Relaxed structures: I4/mmm TiGa3(101) on P42/mnm SnO2(101)

3 cells of TiGa3(101) on 2 of SnO2(101), with [13-1] along [1-1-1]; the film is strained by +1.9% and +0.2% in the plane and −0.5% along its normal. The learned potential PET-MAD placed the film on the substrate, for up to three pairs of terminations. DFT then relaxed up to 6 Å on each side of the interface, with the rest of the substrate held and the rest of the film rigid, and the same atoms of each slab alone.

The interface (36 Ga, 56 O, 28 Sn and 12 Ti atoms), relaxed in r2SCAN+rVV10:
132
Lattice="4.7519 5.7317 0 -4.7519 5.7317 0 0 0 44.8" pbc="T T F"
O 1.494 3.852 6.582
O -3.876 6.72 6.583
O 0.876 6.72 6.583
O 1.494 9.583 6.582
Sn 0.182 5.092 7.456
Sn -2.557 7.959 7.456
Sn 2.195 7.959 7.456
Sn 0.182 10.824 7.456
O -0.911 3.379 8.156
O -1.466 6.245 8.154
O 3.286 6.245 8.154
O -0.911 9.11 8.156
O 1.455 2.027 9.337
O -3.832 4.892 9.338
O 0.92 4.892 9.338
O 1.455 7.759 9.337
Sn -0.032 3.222 10.064
Sn -2.345 6.088 10.063
Sn 2.407 6.088 10.063
Sn -0.032 8.953 10.064
O -0.927 1.568 10.884
O -1.452 4.433 10.882
O 3.3 4.433 10.882
O -0.927 7.299 10.884
O 0.924 3.098 11.911
O -3.3 5.964 11.911
O 1.452 5.964 11.911
O 0.923 8.829 11.911
Sn 0 1.436 12.723
Sn -2.376 4.302 12.723
Sn 2.376 4.302 12.723
Sn 0 7.168 12.723
O -1.452 2.64 13.536
O -0.923 5.506 13.536
O 3.828 5.506 13.536
O -1.452 8.372 13.536
O 0.924 1.306 14.568
O -3.3 4.172 14.568
O 1.452 4.172 14.568
O 0.923 7.037 14.568
Sn 0 5.376 15.38
Sn -2.376 8.242 15.38
Sn 2.376 8.242 15.38
Sn 0 11.107 15.38
O -0.924 3.714 16.193
O -1.452 6.58 16.193
O 3.3 6.58 16.193
O -0.923 9.446 16.193
O 1.452 2.38 17.225
O -3.828 5.246 17.225
O 0.923 5.246 17.225
O 1.452 8.111 17.225
Sn 0 3.584 18.038
Sn -2.376 6.45 18.038
Sn 2.376 6.45 18.038
Sn 0 9.316 18.038
O -0.923 1.922 18.85
O -1.452 4.788 18.85
O 3.299 4.788 18.85
O -0.924 7.654 18.85
O 0.95 3.443 19.868
O -3.283 6.314 19.894
O 1.451 6.326 19.874
O 0.918 9.188 19.877
Sn 0.014 1.784 20.676
Sn -2.335 4.644 20.677
Sn 2.385 4.693 20.706
Sn -0.048 7.514 20.682
O -1.386 3.012 21.502
O -0.98 5.898 21.599
O 3.859 5.888 21.611
O -1.44 8.789 21.586
O 0.895 7.447 22.434
O -3.258 4.431 22.49
O 1.381 4.571 22.473
O 0.9 1.734 22.556
Sn 2.415 8.526 23.307
Sn 2.331 2.927 23.395
Sn -4.503 5.742 23.38
Sn 0.114 5.831 23.459
O -1.522 6.79 24.365
O -0.839 4.199 24.472
O 3.331 5.712 24.61
O -0.113 8.957 24.983
Ga 2.053 6.931 25.396
Ga -2.615 5.607 25.52
Ga 1.867 3.435 25.893
Ti -0.415 10.434 26
Ti -0.638 7.521 26.195
Ti -0.699 3.609 26.259
Ga -3.499 7.235 27.289
Ga 1.562 9.142 27.336
Ga 1.283 5.397 27.351
Ga 3.393 7.19 27.881
Ga -1.335 5.47 28.03
Ga -1.312 9.182 28.144
Ga -4.133 5.345 28.94
Ga 0.602 3.442 29.001
Ga 0.639 7.306 28.99
Ti -2.068 3.461 29.779
Ti 2.649 5.383 29.799
Ti -2.127 7.277 29.808
Ga -0.113 1.535 30.671
Ga -0.101 5.387 30.687
Ga -0.118 9.2 30.708
Ga 1.883 3.462 31.526
Ga -2.869 5.373 31.526
Ga 1.883 7.283 31.526
Ga -0.87 3.466 32.381
Ga 3.882 5.377 32.381
Ga -0.87 7.287 32.381
Ti 1.138 1.553 33.24
Ti 1.138 5.375 33.24
Ti 1.138 9.196 33.24
Ga -1.602 5.378 34.093
Ga 3.15 7.289 34.093
Ga -1.602 9.199 34.093
Ga 0.363 3.464 34.951
Ga -4.388 5.375 34.951
Ga 0.363 7.285 34.951
Ga -2.396 3.469 35.712
Ga 2.356 5.379 35.712
Ga -2.396 7.29 35.712
Ti -0.364 1.554 36.698
Ti -0.364 5.375 36.698
Ti -0.364 9.196 36.698
Ga 1.454 3.468 37.582
Ga -3.298 5.379 37.582
Ga 1.454 7.289 37.582
Ga -1.712 3.469 38.208
Ga 3.04 5.38 38.208
Ga -1.712 7.291 38.208

The strained slab of I4/mmm TiGa3(101) alone (36 Ga and 12 Ti atoms), relaxed in r2SCAN+rVV10:
48
Lattice="4.7519 5.7317 0 -4.7519 5.7317 0 0 0 25.6" pbc="T T F"
Ga 2.472 3.505 6.454
Ga -2.28 5.415 6.454
Ga 2.472 7.326 6.454
Ti -0.592 3.505 7.305
Ti 4.16 5.415 7.305
Ti -0.592 7.326 7.305
Ga 1.356 5.415 7.78
Ga -3.396 7.326 7.78
Ga 1.356 9.236 7.78
Ga -1.357 5.415 8.983
Ga 3.395 7.326 8.983
Ga -1.357 9.236 8.983
Ga 0.704 3.505 9.773
Ga -4.048 5.416 9.773
Ga 0.704 7.326 9.773
Ti -2.053 3.505 10.671
Ti 2.699 5.415 10.671
Ti -2.053 7.326 10.671
Ga -0.008 1.595 11.505
Ga -0.008 5.416 11.505
Ga -0.008 9.237 11.505
Ga 1.979 3.504 12.385
Ga -2.772 5.415 12.385
Ga 1.979 7.325 12.385
Ga -0.773 3.508 13.241
Ga 3.978 5.418 13.241
Ga -0.773 7.329 13.241
Ti 1.235 1.595 14.1
Ti 1.235 5.416 14.1
Ti 1.235 9.237 14.1
Ga -1.505 5.42 14.952
Ga 3.247 7.33 14.952
Ga -1.505 9.241 14.952
Ga 0.46 3.506 15.811
Ga -4.292 5.416 15.811
Ga 0.46 7.327 15.811
Ga -2.3 3.51 16.572
Ga 2.452 5.421 16.572
Ga -2.3 7.332 16.572
Ti -0.267 1.595 17.558
Ti -0.268 5.416 17.558
Ti -0.267 9.237 17.558
Ga 1.551 3.51 18.442
Ga -3.201 5.42 18.442
Ga 1.551 7.331 18.442
Ga -1.615 3.511 19.067
Ga 3.137 5.422 19.067
Ga -1.615 7.332 19.067

The interface (36 Ga, 56 O, 28 Sn and 12 Ti atoms), relaxed in r2SCAN+rVV10:
132
Lattice="4.7519 5.7317 0 -4.7519 5.7317 0 0 0 44.8" pbc="T T F"
O 1.494 3.852 6.619
O -3.876 6.72 6.62
O 0.876 6.72 6.62
O 1.494 9.583 6.619
Sn 0.182 5.092 7.493
Sn -2.557 7.959 7.493
Sn 2.195 7.959 7.493
Sn 0.182 10.824 7.493
O -0.911 3.379 8.194
O -1.466 6.245 8.191
O 3.286 6.245 8.191
O -0.911 9.11 8.194
O 1.455 2.027 9.374
O -3.832 4.892 9.375
O 0.92 4.892 9.375
O 1.455 7.759 9.374
Sn -0.032 3.222 10.101
Sn -2.345 6.088 10.1
Sn 2.407 6.088 10.1
Sn -0.032 8.953 10.101
O -0.927 1.568 10.921
O -1.452 4.433 10.919
O 3.3 4.433 10.919
O -0.927 7.299 10.921
O 0.924 3.098 11.948
O -3.3 5.964 11.948
O 1.452 5.964 11.948
O 0.923 8.829 11.948
Sn 0 1.436 12.761
Sn -2.376 4.302 12.761
Sn 2.376 4.302 12.761
Sn 0 7.168 12.761
O -1.452 2.64 13.573
O -0.923 5.506 13.573
O 3.828 5.506 13.573
O -1.452 8.372 13.573
O 0.924 1.306 14.605
O -3.3 4.172 14.605
O 1.452 4.172 14.605
O 0.923 7.037 14.605
Sn 0 5.376 15.418
Sn -2.376 8.242 15.418
Sn 2.376 8.242 15.418
Sn 0 11.107 15.418
O -0.924 3.714 16.23
O -1.452 6.58 16.23
O 3.3 6.58 16.23
O -0.923 9.446 16.23
O 1.452 2.38 17.262
O -3.828 5.246 17.262
O 0.923 5.246 17.262
O 1.452 8.111 17.262
Sn 0 3.584 18.075
Sn -2.376 6.45 18.075
Sn 2.376 6.45 18.075
Sn 0 9.316 18.075
O -0.923 1.922 18.887
O -1.452 4.788 18.887
O 3.299 4.788 18.887
O -0.924 7.654 18.887
O 0.927 3.427 19.912
O -3.32 6.309 19.913
O 1.444 6.315 19.896
O 0.942 9.168 19.9
Sn -0.036 1.764 20.736
Sn -2.376 4.661 20.734
Sn 2.361 4.677 20.707
Sn 0.009 7.515 20.713
O -1.399 8.782 21.525
O -1.428 3.02 21.587
O -0.974 5.914 21.59
O 3.773 5.864 21.624
O -3.357 4.491 22.523
O 1.341 4.485 22.485
O 0.947 7.383 22.529
O 0.897 1.618 22.557
Sn 2.317 2.831 23.22
Sn -2.348 2.861 23.425
Sn 0.005 5.79 23.433
Sn -0.005 11.36 23.488
O -1.557 7.041 24.224
O -0.957 4.22 24.309
O 3.486 7.014 24.304
O 3.298 4.159 24.442
Ga 1.743 4.894 25.564
Ga -2.902 6.641 25.593
Ga 1.308 8.667 25.723
Ga -1.223 4.62 26.217
Ga 3.487 6.893 26.246
Ga -1.165 8.723 26.386
Ti 0.815 2.895 27.254
Ti -4.009 4.964 27.266
Ti 0.708 6.641 27.252
Ga -1.99 2.921 28.001
Ga 2.821 4.846 28.027
Ga -1.931 6.756 28.068
Ga 0.086 4.792 28.948
Ga 0.078 1.051 28.968
Ga 0.125 8.667 28.985
Ga -2.683 4.844 29.743
Ga 2.058 6.732 29.733
Ga 2.085 2.936 29.78
Ti -0.693 2.928 30.62
Ti -0.682 6.731 30.623
Ti -0.686 10.583 30.631
Ga 1.339 4.84 31.503
Ga -3.413 6.75 31.503
Ga 1.339 8.661 31.503
Ga -1.408 4.836 32.357
Ga 3.344 6.747 32.357
Ga -1.408 8.657 32.357
Ga 0.591 2.929 33.212
Ga 0.591 6.75 33.212
Ga 0.591 10.572 33.212
Ti -2.145 2.928 34.044
Ti 2.607 4.838 34.044
Ti -2.145 6.749 34.044
Ga -0.146 1.019 34.949
Ga -0.146 4.84 34.949
Ga -0.146 8.662 34.949
Ga 1.873 2.929 35.727
Ga -2.879 4.84 35.727
Ga 1.873 6.751 35.727
Ga -0.804 2.929 36.745
Ga 3.948 4.839 36.745
Ga -0.804 6.75 36.745
Ti 1.145 4.839 37.416
Ti -3.607 6.75 37.416
Ti 1.145 8.66 37.416
Ga -1.754 4.839 38.224
Ga 2.998 6.749 38.224
Ga -1.754 8.66 38.224

The strained slab of I4/mmm TiGa3(101) alone (36 Ga and 12 Ti atoms), relaxed in r2SCAN+rVV10:
48
Lattice="4.7519 5.7317 0 -4.7519 5.7317 0 0 0 25.6" pbc="T T F"
Ga 2.205 4.827 6.484
Ga -2.549 6.738 6.483
Ga 2.203 8.648 6.483
Ga -0.996 4.827 7.093
Ga 3.758 6.738 7.092
Ga -0.995 8.647 7.093
Ti 0.787 2.917 8.009
Ti -3.966 4.827 8.009
Ti 0.787 6.737 8.009
Ga -1.971 2.917 9
Ga 2.781 4.827 9.001
Ga -1.971 6.738 9
Ga 0.041 1.006 9.746
Ga 0.041 4.827 9.746
Ga 0.041 8.648 9.746
Ga 2.011 2.917 10.616
Ga -2.741 4.828 10.615
Ga 2.011 6.738 10.616
Ti -0.725 2.916 11.485
Ti -0.725 6.737 11.485
Ti -0.725 10.558 11.485
Ga 1.267 4.829 12.352
Ga -3.485 6.739 12.352
Ga 1.267 8.65 12.352
Ga -1.48 4.825 13.205
Ga 3.272 6.736 13.205
Ga -1.48 8.646 13.205
Ga 0.519 2.918 14.061
Ga 0.519 6.739 14.061
Ga 0.519 10.561 14.061
Ti -2.217 2.917 14.893
Ti 2.535 4.827 14.893
Ti -2.217 6.738 14.893
Ga -0.218 1.008 15.798
Ga -0.218 4.83 15.798
Ga -0.218 8.651 15.798
Ga 1.801 2.919 16.575
Ga -2.951 4.829 16.575
Ga 1.801 6.74 16.575
Ga -0.876 2.918 17.593
Ga 3.876 4.828 17.593
Ga -0.876 6.739 17.593
Ti 1.073 4.828 18.265
Ti -3.679 6.739 18.265
Ti 1.073 8.649 18.265
Ga -1.826 4.828 19.073
Ga 2.926 6.738 19.073
Ga -1.826 8.649 19.073
